Relaxed crystal structures

KAuF4 (Cc), relaxed in r2SCAN:
{"group": "Cc", "cell": {"a": 12.024, "b": 9.183, "c": 13.408, "beta": 91.67}, "sites": [["K", "4a", 0, 0.0081, 0], ["K", "4a", 0.2095, 0.3983, 0.7659], ["K", "4a", 0.2772, 0.0921, 0.2708], ["Au", "4a", 0.004, 0.3133, 0.282], ["Au", "4a", 0.2367, 0.2602, 0.0251], ["Au", "4a", 0.2564, 0.2337, 0.5218], ["F", "4a", 0.0126, 0.1059, 0.3023], ["F", "4a", 0.1274, 0.2373, 0.918], ["F", "4a", 0.1337, 0.1807, 0.1193], ["F", "4a", 0.1409, 0.2006, 0.6163], ["F", "4a", 0.1573, 0.3285, 0.3286], ["F", "4a", 0.2219, 0.047, 0.4615], ["F", "4a", 0.2908, 0.4207, 0.5808], ["F", "4a", 0.339, 0.3368, 0.9303], ["F", "4a", 0.3462, 0.2815, 0.1319], ["F", "4a", 0.3513, 0.1912, 0.7335], ["F", "4a", 0.3709, 0.265, 0.4264], ["F", "4a", 0.4975, 0.0214, 0.2623]]}
